Relaxed point defects in Zn3In2F8 (C2/m)

Each is one defect in a periodic cell, named by the atoms that it adds and removes. Nearby atoms may have rearranged, and its site needn't be the most stable one. Unless it was free, the lattice is the bulk crystal's, which may come from another functional.

Zn in place of one F atom (F39In10Zn16, charge +1), relaxed in r2SCAN+rVV10:
65
Lattice="-8.8305 -3.0336 4.899 3.6526 -3.0336 9.9644 -7.1046 9.1008 -0.0555" pbc="T T T"
F -1.236 1.459 0.668
F -6.724 3.022 1.916
F -6.589 6.085 2.104
Zn -7.985 7.541 2.428
Zn -7.863 4.628 2.456
Zn -0.894 1.526 2.709
F -2.356 3.059 2.677
F -9.288 6.008 2.677
F -2.222 -0.111 2.903
In -4.352 3.08 4.072
In -11.279 6.22 4.056
F -7.5 -1.533 4.379
F -7.535 1.616 4.417
F -7.553 4.473 4.41
F -0.404 -1.424 4.452
Zn -1.634 0.173 4.891
Zn -8.883 3.042 4.9
Zn -8.757 -2.992 4.976
F -10.193 1.573 5.302
F -2.961 -1.347 5.395
F -10.164 4.513 5.37
F -3.221 1.507 5.472
F -3.119 4.591 5.468
In -13.433 3.038 5.625
In -6.417 -0.001 5.84
In -6.393 6.116 5.776
F -8.512 2.994 6.896
F -8.41 -3.041 6.978
F -1.413 0.064 6.967
F -8.421 0.014 7.105
F -8.389 6.057 7.079
Zn -9.812 1.449 7.282
Zn -2.618 -1.545 7.356
Zn -2.749 1.551 7.421
Zn -2.634 4.525 7.442
Zn -9.744 4.588 7.352
F -3.978 -3.027 7.658
F -11.025 3.024 7.836
F -3.995 3.085 7.778
F -3.946 -0.036 7.945
F -3.865 6.098 7.982
In -5.956 -3.184 8.943
In -5.975 3.269 9.039
In 1.201 -0.197 9.206
F -9.431 1.402 9.337
F -9.307 4.423 9.319
F -2.242 -1.534 9.373
F -2.27 1.515 9.394
Zn -10.634 2.995 9.828
Zn -9.516 -0.535 9.941
Zn -3.421 -0.031 9.891
F -11.91 4.49 10.34
F -4.673 4.593 10.396
F -4.924 -1.36 10.48
F -4.936 1.323 10.459
In -0.953 -3.101 10.648
In -6.824 -0.019 10.806
F -10.174 -0.041 11.825
F -10.198 3.013 11.811
F -2.951 -3.067 12.006
Zn -4.327 -4.523 12.368
Zn -4.213 -1.619 12.444
F -5.631 -3.008 12.693
F -5.609 -0.004 12.789
F -10.924 1.6 14.276

Zn in place of one F atom (F39In10Zn16, charge +3), loosely relaxed in r2SCAN+rVV10:
65
Lattice="-8.8305 -3.0336 4.899 3.6526 -3.0336 9.9644 -7.1046 9.1008 -0.0555" pbc="T T T"
Zn -2.488 1.631 1.793
F -6.521 3.073 2.054
F -6.602 6.147 2.259
Zn -8.035 7.536 2.302
F -3.152 3.363 2.484
Zn -7.884 4.616 2.561
F -2.236 -0.004 2.93
F -9.236 6.095 2.917
F -9.088 3.009 2.965
In -11.342 5.806 4.097
F -0.308 -1.056 4.354
F -7.563 -1.539 4.522
F -7.474 1.477 4.534
In -4.53 3.133 4.54
F -7.438 4.443 4.536
Zn -2.05 -0.179 4.875
Zn -8.79 2.974 4.984
F -2.427 1.747 5.135
F -10.204 1.525 5.322
F -10.024 4.473 5.534
F -2.967 4.697 5.477
F -3.197 -1.545 5.576
In -13.437 3.254 5.8
In -6.283 6.134 5.765
In -6.964 -0.072 6.217
F -1.344 0.002 6.779
F -8.448 -3.041 6.889
F -8.552 2.766 6.99
F -8.262 6.074 7.141
Zn -10.22 1.425 7.299
F -9.563 -0.478 7.391
Zn -2.503 -1.559 7.493
Zn -2.363 1.586 7.508
Zn -9.483 4.523 7.462
F -3.771 2.957 7.572
F -3.764 -3.07 7.978
F -3.668 0.067 7.99
F -10.945 3.167 8.004
Zn -7.862 -2.529 8.716
In -5.813 2.849 9.017
In -5.46 -2.966 9.289
F -9.354 1.448 9.282
F -1.969 -1.391 9.435
F -1.903 1.543 9.444
F -9.009 4.547 9.489
Zn 3.519 -2.962 9.919
In -9.037 -0.552 9.941
Zn -10.393 3.063 9.94
Zn -3.216 0.137 10.011
F 2.107 -1.517 10.06
F -4.478 -1.444 10.437
F -11.632 4.624 10.392
F -4.906 4.707 10.375
F -4.57 1.518 10.524
In -0.949 -2.887 10.761
F -9.904 0.058 11.895
F -10.049 3.066 11.905
F -2.763 -3.023 12.11
Zn -11.372 1.52 12.341
Zn -4.14 -4.472 12.507
Zn -4.08 -1.51 12.5
F -5.457 -2.963 12.552
F -12.608 3.123 12.731
In -7.59 -2.722 13.523
F -11.12 1.578 14.31

Zn in place of one F atom (F39In10Zn16, charge -1), loosely relaxed in r2SCAN+rVV10:
65
Lattice="-8.8305 -3.0336 4.899 3.6526 -3.0336 9.9644 -7.1046 9.1008 -0.0555" pbc="T T T"
F -6.585 3.132 2.018
F -6.665 6.25 2.007
Zn -8.066 7.808 2.178
Zn -0.792 1.266 2.319
Zn -7.901 4.732 2.474
F -2.131 2.832 2.629
F -9.269 6.17 2.7
F -9.07 3.082 2.982
F -2.66 -0.121 3.059
In -4.131 2.989 3.947
In -11.228 5.935 4.077
F -0.539 -1.401 4.302
F -0.612 1.403 4.377
F -7.418 4.58 4.44
F -7.79 -1.531 4.478
F -7.36 1.62 4.487
Zn -1.933 -0.065 4.885
Zn -8.689 3.068 4.975
F -10.001 1.584 5.414
F -3.187 4.665 5.434
F -3.231 1.4 5.451
In -13.546 3.246 5.535
F -10.006 4.519 5.505
F -3.07 -1.621 5.571
In -6.362 6.337 5.648
In -6.383 -0.137 5.814
Zn -6.159 -3.04 6.361
F -1.408 0.031 6.863
F -8.376 2.96 6.97
F -8.352 -0.14 7.075
F -8.259 6.041 7.149
Zn -9.688 1.343 7.391
Zn -2.724 1.562 7.38
Zn -2.874 4.538 7.435
Zn -2.503 -1.586 7.522
Zn -9.594 4.543 7.496
F -4.136 2.988 7.649
F -10.903 2.971 7.882
F -4.02 6.151 7.921
F -3.772 -3.07 8.024
F -3.839 -0.057 7.994
In -6.072 2.658 9.057
In -5.884 -2.876 9.305
F -2.194 1.602 9.337
F -1.905 -1.287 9.416
F -9.373 1.413 9.388
F -9.134 4.307 9.433
F -2.515 4.614 9.406
Zn -10.574 2.985 9.907
F 1.808 -1.445 10.004
Zn -3.288 0.052 9.979
Zn 3.215 -2.948 10.082
F -5.248 4.497 10.142
F -11.818 4.552 10.371
F -4.499 -1.478 10.485
F -4.683 1.418 10.492
In -8.24 -0.186 10.726
In -0.789 -3.041 10.837
F -10.304 2.989 11.919
F -10.291 0.056 11.955
F -2.919 -3.1 12.29
Zn -4.381 -4.495 12.456
Zn -4.132 -1.521 12.478
F -5.608 -2.899 12.635
In -7.683 -2.633 13.814

Zn in place of one F atom (F39In10Zn16, charge -3), relaxed in r2SCAN+rVV10:
65
Lattice="-8.8305 -3.0336 4.899 3.6526 -3.0336 9.9644 -7.1046 9.1008 -0.0555" pbc="T T T"
F -6.689 3.211 2.095
F -6.498 5.952 2.163
Zn -8.057 4.805 2.533
F -2.059 2.677 2.555
Zn -6.244 7.905 2.806
F -9.546 5.974 2.863
F -2.669 0.015 3.233
In -4.088 1.877 3.535
In -11.384 6.23 4.119
F -7.621 -1.301 4.419
F -7.603 1.647 4.487
F -7.587 4.517 4.518
F -0.332 -1.617 4.559
Zn -1.669 -0.189 4.893
Zn -8.936 3.071 4.952
F -10.213 1.567 5.426
F -2.845 1.425 5.469
In -13.481 3.474 5.495
F -10.197 4.549 5.532
F -2.98 -1.577 5.646
F -3.266 4.724 5.56
In -6.259 0.007 5.765
In -6.305 5.903 5.927
Zn -6.37 -2.736 6.531
F -1.279 -0.042 6.933
F -8.526 2.957 6.946
Zn -9.417 -1.87 7.091
F -8.286 -0.052 7.094
F -8.329 5.984 7.286
Zn -9.77 1.283 7.369
Zn -2.542 1.588 7.409
Zn -9.741 4.515 7.503
Zn -2.877 4.584 7.495
Zn -2.521 -1.576 7.599
F -4.042 2.931 7.679
F -11.027 2.925 7.873
F -3.746 0.035 8.021
F -3.957 6.27 7.955
F -3.825 -3.05 8.078
In -6.057 2.545 8.835
F -9.185 -1.791 9.154
In -5.943 -2.75 9.338
F 1.176 -1.572 9.44
F -9.487 1.376 9.363
F -2.065 1.606 9.385
F -9.208 4.218 9.406
F -1.908 -1.248 9.479
F -2.675 4.606 9.473
F -5.603 4.669 9.526
Zn -10.697 2.955 9.905
Zn 2.772 -2.923 10.041
Zn -3.25 0.17 10.053
F -11.866 4.588 10.367
F -4.537 -1.292 10.491
F -4.659 1.581 10.469
In -0.6 -3.086 10.601
In -8.192 -0.111 10.636
F -10.283 3.022 11.92
F -10.198 0.153 12.066
F -2.966 -2.977 12.154
Zn -4.31 -4.423 12.455
Zn -4.195 -1.463 12.482
F -5.665 -2.881 12.571
F -5.581 0.055 12.906
In -7.787 -2.505 13.565

Zn in place of one F atom (F39In10Zn16, charge +2, atomic moments summing to 0.6 μB), loosely relaxed in r2SCAN+rVV10:
65
Lattice="-8.8305 -3.0336 4.899 3.6526 -3.0336 9.9644 -7.1046 9.1008 -0.0555" pbc="T T T"
Zn -2.463 1.574 1.792
F -6.593 3.031 1.975
F -6.593 6.096 2.187
Zn -7.965 7.54 2.349
Zn -7.883 4.585 2.541
F -2.934 3.284 2.59
F -9.199 6.082 2.908
F -2.181 0.016 2.967
F -9.111 2.992 3.016
In -11.245 5.819 4.15
F -0.259 -1.041 4.334
F -7.647 -1.512 4.418
F -7.398 1.46 4.444
In -4.487 3.109 4.521
F -7.386 4.43 4.501
Zn -1.872 -0.064 4.938
Zn -8.673 2.935 5.025
F -2.802 1.574 5.392
F -3.002 -1.57 5.504
F -9.99 1.421 5.466
F -9.933 4.426 5.527
F -3.04 4.713 5.471
In -13.469 3.217 5.681
In -6.253 6.203 5.7
In -6.849 -0.127 6.032
F -8.418 -3.073 6.802
F -1.277 -0.009 6.884
F -8.392 2.791 7.027
F -8.189 6.048 7.174
F -9.334 -0.66 7.353
Zn -2.506 1.582 7.432
Zn -2.624 4.542 7.434
Zn -2.466 -1.59 7.458
Zn -9.974 1.293 7.457
Zn -9.433 4.507 7.478
F -3.924 2.997 7.636
F -3.886 6.134 7.822
F -3.737 -3.103 7.866
F -3.734 -0.009 7.92
F -10.847 3.088 7.947
Zn -8.085 -2.012 8.529
In -5.599 -2.977 9.056
In -5.897 2.92 9.079
F -2.05 -1.423 9.436
F -9.322 1.446 9.358
F -2.083 1.531 9.403
F -9.036 4.554 9.518
Zn 3.469 -2.946 9.905
Zn -3.364 0.091 9.936
Zn -10.452 3.056 9.906
F 2.033 -1.505 10.015
F -11.754 4.612 10.295
F -4.629 -1.455 10.383
F -4.949 4.725 10.428
F -4.689 1.477 10.526
In -8.167 -0.075 10.677
In -1.044 -2.871 10.782
F -10.144 3.079 11.881
F -2.874 -3.045 12.038
F -10.04 0.069 12.043
Zn -4.294 -4.482 12.384
Zn -4.178 -1.533 12.413
F -5.574 -2.958 12.561
In -7.606 -2.541 13.662
F -11.176 1.599 14.306

Zn in place of one In atom (F40In9Zn16, charge +1), loosely relaxed in r2SCAN+rVV10:
65
Lattice="-8.8305 -3.0336 4.899 3.6526 -3.0336 9.9644 -7.1046 9.1008 -0.0555" pbc="T T T"
F -1.265 1.469 0.531
F -6.625 6.046 2.092
Zn -8.002 4.621 2.409
Zn -7.925 7.543 2.441
F -9.323 6.105 2.701
F -2.185 3.027 2.769
F -2.114 0.02 2.932
In -11.352 6.063 3.957
In -4.226 2.943 4.06
F -7.512 -1.549 4.359
F -7.539 1.565 4.351
F -7.534 4.491 4.372
F -0.421 -1.467 4.462
Zn -8.773 -3.028 4.949
Zn -1.715 0.006 4.929
Zn -8.834 3.042 4.873
F -10.168 4.512 5.341
F -3.064 -1.462 5.38
F -10.128 1.574 5.384
F -3.019 1.455 5.465
F -3.133 4.541 5.471
In -6.323 0.016 5.749
In -13.433 3.018 5.689
In -6.337 6.075 5.743
F -8.383 -3.035 6.933
F -1.339 -0.04 6.946
F -8.45 3.057 6.879
F -8.312 0.027 7.087
F -8.425 6.064 7.121
Zn -2.646 -1.547 7.318
Zn -9.742 4.57 7.283
Zn -9.626 -1.464 7.402
Zn -9.686 1.467 7.356
Zn -2.556 1.564 7.423
Zn -2.635 4.482 7.453
F -4.016 -3.039 7.732
F -10.974 3.041 7.835
F -3.945 2.99 7.789
F -3.858 -0.01 7.889
F -3.91 6.032 7.965
In -5.95 3.136 9.061
In 1.145 -0.023 9.201
F -9.276 1.615 9.333
F -9.233 -1.565 9.37
F -2.409 -1.641 9.423
F -2.14 1.395 9.396
F -9.516 4.652 9.377
Zn -3.97 -3.043 9.724
Zn -10.684 2.934 9.823
Zn -3.563 0.083 9.874
F -12.025 4.463 10.319
F -4.91 -1.439 10.365
F -4.834 1.524 10.39
F -4.755 4.645 10.438
In -0.705 -3.04 10.719
In -8.041 0.019 10.688
F -3.181 -3.037 11.748
F -3.155 -0.029 11.843
F -10.273 3.055 11.792
F -10.085 0.021 12.028
Zn -4.441 -4.546 12.416
Zn -4.439 -1.524 12.402
F -5.716 -3.035 12.714
F -5.643 0.043 12.855
F -10.965 1.572 14.306

In in place of one F atom (F39In11Zn15, charge +2), loosely relaxed in r2SCAN+rVV10:
65
Lattice="-8.8305 -3.0336 4.899 3.6526 -3.0336 9.9644 -7.1046 9.1008 -0.0555" pbc="T T T"
F -1.434 1.472 0.277
F -6.57 3.053 1.982
F -6.533 6.193 2.131
Zn -1.176 1.547 2.222
Zn -8.022 7.561 2.363
Zn -7.693 4.672 2.565
F -2.365 3.057 2.747
F -9.223 5.986 2.721
F -2.301 0.014 2.889
F -9.078 3.055 2.929
In -11.333 5.866 3.964
In -4.441 3.185 4.138
F -7.529 -1.582 4.396
F -0.618 -1.378 4.412
F -7.359 1.614 4.489
F -7.402 4.517 4.512
Zn -2.071 -0.092 4.883
Zn -8.694 3.037 4.988
F -10.05 1.549 5.317
F -3.316 -1.525 5.444
F -3.214 1.487 5.432
F -10.076 4.443 5.39
F -3.05 4.582 5.434
In -13.398 3.096 5.592
In -6.441 6.335 5.85
In -6.435 -0.152 5.928
F -8.604 -2.945 6.849
F -1.579 -0.029 6.873
F -8.447 2.987 6.979
F -8.478 6.106 7.047
F -8.551 -0.094 7.137
Zn -9.81 1.481 7.301
Zn -2.792 -1.598 7.424
Zn -2.793 1.541 7.446
Zn -2.643 4.511 7.405
Zn -9.745 4.577 7.371
F -4.041 3.074 7.714
F -4.06 -3.113 7.758
F -11.016 3.017 7.847
F -3.866 6.1 7.849
F -3.992 -0.015 8.025
In -5.999 3.137 9.018
In -5.975 -3.125 9.103
F -9.351 1.464 9.323
F -9.254 4.429 9.317
F -2.231 -1.533 9.383
F -2.204 1.517 9.382
Zn -10.591 3.024 9.842
Zn -3.485 6.069 9.831
In -9.304 -0.686 9.926
Zn -3.325 -0.004 9.96
F -11.85 4.528 10.35
F -4.792 4.61 10.364
In -0.906 -3.086 10.601
F -4.833 -1.299 10.569
F -4.773 1.376 10.57
In -6.633 0.135 10.982
F -10.169 3 11.823
F -10.194 -0.074 11.926
F -2.84 -3.09 12.046
Zn -4.259 -4.513 12.377
Zn -4.033 -1.602 12.513
F -5.508 -2.949 12.686
In -7.604 -2.911 13.801
F -11.013 1.562 14.257

In in place of one F atom (F39In11Zn15, charge +4), loosely relaxed in r2SCAN+rVV10:
65
Lattice="-8.8305 -3.0336 4.899 3.6526 -3.0336 9.9644 -7.1046 9.1008 -0.0555" pbc="T T T"
F -1.37 1.537 0.327
In -4.711 5.984 0.878
F -6.803 6.064 2.003
Zn -8.171 4.685 2.37
Zn -8.039 7.598 2.358
F -9.443 6.167 2.662
F -1.97 0.211 3.068
In -11.497 5.875 4.007
F -7.749 4.468 4.28
F -7.578 -1.547 4.358
F -0.495 -1.492 4.429
F -7.561 1.654 4.363
In -4.577 3.208 4.749
Zn -8.961 2.986 4.859
Zn -1.962 -0.322 4.974
F -2.368 1.638 5.395
F -10.275 4.351 5.402
F -3.4 -1.49 5.482
F -10.057 1.428 5.511
In -6.277 -0.017 5.593
In -6.548 5.956 5.7
F -8.442 -2.992 6.847
F -8.273 3.128 6.808
F -8.521 6.151 6.897
F -1.537 -0.125 6.956
Zn -9.647 -1.425 7.069
F -8.162 -0.069 7.133
F -3.874 3.045 7.285
Zn -9.687 4.584 7.314
Zn -9.356 1.546 7.372
Zn -2.875 -1.635 7.457
Zn -2.639 1.482 7.526
F -4.074 -3.199 7.735
F -3.849 6.012 7.838
F -4.048 0.045 7.887
F -10.712 2.937 7.972
F -10.433 -0.028 8.234
In -6.056 3.419 8.818
In -6.047 -3.542 8.891
F -9.032 4.637 9.265
F -2.449 -1.479 9.411
F -8.769 1.814 9.403
F -2.516 1.579 9.496
Zn -3.479 6.078 9.842
Zn -3.658 0.012 9.87
Zn -10.245 3.229 9.919
In -9.528 -0.026 10.208
F -11.81 4.38 10.318
F -5.095 -1.456 10.401
F -5.389 1.179 10.441
F -11.205 1.344 10.367
F -4.887 4.765 10.396
In -0.954 -2.782 10.714
In -6.865 -0.382 10.813
F -3.335 0.056 11.848
F -10.095 3.056 11.91
F -2.975 -3.076 11.989
F -9.992 -0.071 12.308
Zn -4.368 -4.513 12.354
Zn -4.22 -1.64 12.42
Zn -11.343 1.501 12.452
F -5.676 -2.991 12.591
F -5.9 -0.115 12.734
In -7.694 -2.908 13.935
F -11.033 1.53 14.387

In in place of one F atom (F39In11Zn15, charge -2, atomic moments summing to 0.9 μB), loosely relaxed in r2SCAN+rVV10:
65
Lattice="-8.8305 -3.0336 4.899 3.6526 -3.0336 9.9644 -7.1046 9.1008 -0.0555" pbc="T T T"
F -1.264 1.52 0.413
F -6.534 3.11 1.918
F -6.646 6.146 2.039
Zn -8.112 7.531 2.32
Zn -0.981 1.585 2.425
Zn -7.902 4.613 2.422
F -9.344 6.005 2.614
F -2.235 3.122 2.684
F -2.269 0.034 2.814
F -9.026 3.002 2.958
In -4.283 3.154 4.062
In -11.457 5.735 4.067
F -0.629 -1.471 4.353
F -0.663 1.428 4.441
F -7.186 1.712 4.439
F -7.346 4.588 4.363
F -7.382 -1.67 4.461
Zn -2.003 -0.059 4.849
Zn -8.543 3.055 4.976
F -3.363 -1.453 5.084
F -9.955 4.424 5.286
F -9.87 1.527 5.369
F -3.23 1.462 5.417
F -3.055 4.681 5.439
In -6.312 6.321 5.659
In -13.343 3.097 5.755
In -6.123 -0.295 6.203
F -1.66 -0.223 6.834
F -8.57 -3.033 6.884
F -8.414 3.128 6.979
F -8.049 6.043 7.019
In -5.447 -3.132 7.144
F -8.37 -0.059 7.255
Zn -9.806 4.85 7.332
Zn -2.918 -1.829 7.393
Zn -9.62 1.528 7.37
Zn -2.679 1.491 7.373
Zn -2.597 4.47 7.39
F -3.989 3.041 7.67
F -10.915 3.03 7.839
F -3.76 6.112 7.892
F -3.99 0.03 7.966
In -5.95 2.891 9.051
F -2.128 -1.449 9.333
F -2.182 1.462 9.299
F -9.2 4.482 9.325
F -9.286 1.552 9.376
Zn -10.556 3.091 9.822
In -6.407 -3.007 9.933
Zn -3.395 -0.024 9.906
F -4.809 4.62 10.298
F -4.727 1.415 10.426
In -0.845 -2.998 10.499
F -11.737 4.584 10.495
F -4.615 -1.501 10.584
In -8.138 -0.123 10.601
F -10.089 2.956 11.829
F -10.15 -0.089 11.886
F -2.697 -3.051 12.126
Zn -4.054 -4.507 12.48
Zn -4.003 -1.544 12.502
F -5.358 -3.01 12.856
In -7.493 -2.861 13.911
F -11.015 1.487 14.264
Zn -12.256 3.023 14.781

In in place of one F atom (F39In11Zn15, charge -4), loosely relaxed in r2SCAN+rVV10:
65
Lattice="-8.8305 -3.0336 4.899 3.6526 -3.0336 9.9644 -7.1046 9.1008 -0.0555" pbc="T T T"
F 0.12 -0.011 1.801
F -6.709 6.109 1.889
F -6.578 3.059 2.003
Zn -8.149 7.55 2.285
Zn -7.871 4.595 2.439
F -2.831 3.289 2.736
F -9.318 5.959 2.699
F -2.508 -0.379 3.092
In -11.227 6.836 3.827
F -7.532 7.437 4.179
In -4.366 2.92 4.335
F -7.736 -1.59 4.419
F -7.498 4.488 4.403
F -7.561 1.589 4.475
Zn -1.261 0.457 4.62
Zn -8.884 3.084 4.917
F -10.307 1.697 5.295
F -10.14 4.568 5.391
F -2.866 -1.445 5.494
F -2.854 1.518 5.458
F -3.108 4.606 5.476
In -13.416 3.395 5.651
In -6.278 6.302 5.679
In -6.458 -0.142 5.868
F -8.786 -0.106 6.71
F -8.575 2.919 6.899
F -1.299 -0.019 7.058
F -8.271 5.997 7.132
Zn -10.063 1.295 7.255
Zn -9.721 4.579 7.343
Zn -2.514 -1.578 7.404
Zn -2.464 1.553 7.449
Zn -2.708 4.506 7.47
F -3.93 2.941 7.702
F -3.871 -3.016 7.787
F -11.041 3.06 7.832
F -3.954 6.099 7.767
F -3.795 -0.013 7.931
Zn -8.151 -1.446 8.126
In -6.246 -3.797 8.57
In -6.127 2.671 9.042
F -9.451 1.413 9.201
F -9.193 4.36 9.304
F -1.987 -1.482 9.405
F -2.143 1.452 9.45
Zn -10.569 2.964 9.816
Zn 3.218 -2.902 9.87
F 1.658 -1.766 9.882
Zn -3.357 -0.059 9.916
F -11.785 4.483 10.332
F -5.07 4.53 10.287
F -4.734 1.358 10.435
F -4.564 -1.479 10.524
In -7.523 -1.995 10.612
In -0.834 -3.123 10.723
In -7.84 0.895 11.077
F -10.225 3.004 11.849
F -2.894 -3.086 12.205
F -10.077 0.137 12.175
Zn -4.327 -4.501 12.362
Zn -4.196 -1.564 12.452
F -5.558 -3.004 12.802
F -5.508 0.006 12.857
In -7.85 -2.811 13.71
F -11.269 1.698 14.342

In in place of one F atom (F39In11Zn15, charge +1, atomic moments summing to 0.5 μB), loosely relaxed in r2SCAN+rVV10:
65
Lattice="-8.8305 -3.0336 4.899 3.6526 -3.0336 9.9644 -7.1046 9.1008 -0.0555" pbc="T T T"
F -1.353 1.435 0.431
F -6.636 2.992 1.922
F -6.487 6.117 2.097
Zn -1.089 1.486 2.417
Zn -7.947 7.512 2.411
Zn -7.674 4.6 2.536
F -2.369 3.012 2.63
F -9.14 5.97 2.818
F -2.257 -0.113 2.863
In -4.366 3.052 4.067
In -11.346 6.059 4.197
F -7.529 -1.609 4.363
F -0.434 -1.377 4.437
F -7.449 1.57 4.393
F -7.373 4.448 4.493
Zn -1.789 0.084 4.853
Zn -8.732 3.022 4.947
F -10.081 1.547 5.312
F -3.036 -1.442 5.405
F -3.225 1.429 5.416
F -10.067 4.482 5.378
F -3.199 4.635 5.416
In -13.416 3.011 5.478
In -6.427 -0.112 5.825
In -6.38 6.231 5.833
F -8.512 -3.011 6.874
F -1.446 0.038 6.903
F -8.472 2.968 6.947
F -8.394 6.068 7.097
F -8.493 -0.097 7.175
Zn -9.82 1.442 7.294
Zn -2.645 -1.555 7.387
Zn -2.775 1.54 7.392
Zn -2.668 4.486 7.355
Zn -9.725 4.576 7.363
F -3.984 -3.048 7.668
F -4.078 3.059 7.698
F -11.034 3.022 7.791
F -3.974 -0.033 7.919
F -3.89 6.067 7.89
In -5.932 -2.974 9.073
In -5.974 3.071 9.08
F -9.462 1.408 9.302
F -9.315 4.409 9.321
F -2.23 -1.471 9.365
F -2.333 1.507 9.37
Zn -10.678 2.997 9.79
Zn -3.522 -0.022 9.906
Zn -3.461 6.048 9.877
In -8.836 -0.718 9.978
F -11.912 4.523 10.322
F -4.733 4.538 10.385
F -4.805 -1.454 10.479
In -1.011 -3.066 10.629
F -4.868 1.388 10.585
In -7.201 1.205 11.585
F -10.212 2.984 11.774
F -10.225 -0.076 11.864
F -2.942 -3.089 12.046
Zn -4.32 -4.535 12.349
Zn -4.242 -1.607 12.412
F -5.624 -3.034 12.71
F -5.509 0.036 12.88
In -7.652 -3.042 13.955
F -11.008 1.541 14.209

In in place of one F atom (F39In11Zn15, charge +3, atomic moments summing to 0.7 μB), loosely relaxed in r2SCAN+rVV10:
65
Lattice="-8.8305 -3.0336 4.899 3.6526 -3.0336 9.9644 -7.1046 9.1008 -0.0555" pbc="T T T"
F -1.399 1.503 0.24
In -4.654 5.995 0.839
F -6.778 3.088 1.954
Zn -1.041 1.591 2.147
F -6.706 6.121 2.06
Zn -8.002 4.678 2.436
Zn -8.055 7.584 2.359
F -9.38 6.103 2.679
F -2.177 0.138 2.965
F -2.019 3.057 3.069
In -11.441 5.837 4.007
F -7.527 -1.59 4.384
F -0.59 -1.406 4.42
F -7.451 1.659 4.418
F -7.599 4.534 4.371
In -4.635 3.297 4.688
Zn -2.089 -0.216 4.912
Zn -8.837 3.037 4.898
F -10.078 1.506 5.375
F -2.897 1.588 5.382
F -10.169 4.421 5.425
F -3.381 -1.539 5.49
In -6.49 6.203 5.749
In -6.362 -0.08 5.771
F -8.562 -2.957 6.845
F -1.571 -0.038 6.875
F -8.338 3.059 6.868
F -8.455 6.16 6.985
F -8.389 -0.086 7.088
Zn -9.602 1.522 7.305
F -3.962 3.11 7.428
Zn -9.656 4.6 7.363
Zn -2.799 -1.6 7.453
Zn -2.745 1.519 7.509
F -4.012 -3.15 7.791
F -3.783 6.019 7.817
F -10.833 3.005 7.929
F -4.028 0.01 7.956
In -6.035 3.242 8.9
In -5.973 -3.401 8.991
F -8.941 1.664 9.308
F -9.059 4.547 9.307
F -2.306 -1.453 9.402
F -2.444 1.579 9.476
Zn -3.476 6.06 9.826
Zn -3.536 -0.002 9.936
Zn -10.304 3.106 9.885
In -9.682 -0.295 9.985
F -11.322 1.303 10.33
F -11.758 4.408 10.336
F -4.846 4.685 10.363
F -4.954 -1.414 10.499
F -5.157 1.228 10.504
In -0.892 -2.872 10.687
In -6.813 -0.263 10.903
F -10.055 3.013 11.878
F -2.882 -3.077 12.034
F -10.056 -0.139 12.165
Zn -4.261 -4.523 12.372
Zn -11.301 1.469 12.405
Zn -4.128 -1.623 12.463
F -5.567 -3.006 12.647
F -5.66 -0.056 12.819
In -7.649 -2.892 13.806
F -10.999 1.527 14.359

In in place of one F atom (F39In11Zn15, charge -3, atomic moments summing to 0.5 μB), loosely relaxed in r2SCAN+rVV10:
65
Lattice="-8.8305 -3.0336 4.899 3.6526 -3.0336 9.9644 -7.1046 9.1008 -0.0555" pbc="T T T"
F 0.147 0.019 1.827
F -6.684 6.105 1.932
F -6.597 3.059 1.993
Zn -8.11 7.564 2.329
Zn -7.893 4.59 2.42
F -9.329 5.962 2.632
F -2.819 3.286 2.743
F -2.51 -0.401 3.102
In -11.178 6.812 3.852
F -7.514 7.38 4.219
In -4.368 2.924 4.339
F -7.738 -1.586 4.398
F -7.527 4.467 4.388
F -7.584 1.57 4.469
Zn -1.319 0.388 4.656
Zn -8.914 3.062 4.901
F -10.333 1.7 5.312
F -10.122 4.584 5.397
F -2.826 -1.391 5.516
F -2.857 1.535 5.465
F -3.106 4.606 5.473
In -13.471 3.352 5.596
In -6.31 6.116 5.678
In -6.498 -0.151 5.787
F -8.783 -0.102 6.73
F -8.572 2.897 6.889
F -1.27 0.012 7.09
F -8.261 6.001 7.141
Zn -10.068 1.309 7.267
Zn -9.682 4.563 7.343
Zn -2.476 -1.556 7.426
Zn -2.481 1.56 7.45
Zn -2.695 4.516 7.458
F -3.951 2.959 7.728
F -3.844 -3.008 7.792
F -11.057 3.082 7.827
F -3.946 6.098 7.775
F -3.787 -0.004 7.94
Zn -8.263 -1.409 8.212
In -6.077 -3.635 8.498
In 0.965 0.209 8.909
In -6.019 2.809 9.051
F -9.453 1.417 9.21
F -9.2 4.36 9.306
F -1.981 -1.467 9.421
F -2.149 1.491 9.464
Zn -10.588 2.974 9.802
Zn 3.233 -2.887 9.884
F 1.678 -1.743 9.89
Zn -3.361 -0.052 9.919
F -11.822 4.492 10.29
F -5.017 4.55 10.32
F -4.737 1.383 10.413
F -4.576 -1.484 10.503
In -7.547 -2.134 10.595
In -0.849 -3.132 10.739
In -7.865 0.792 10.978
F -10.221 3.024 11.823
F -2.908 -3.091 12.19
F -10.074 0.126 12.17
Zn -4.353 -4.495 12.331
Zn -4.207 -1.568 12.438
F -5.585 -3.003 12.78
F -5.53 -0.006 12.841
F -11.261 1.69 14.332
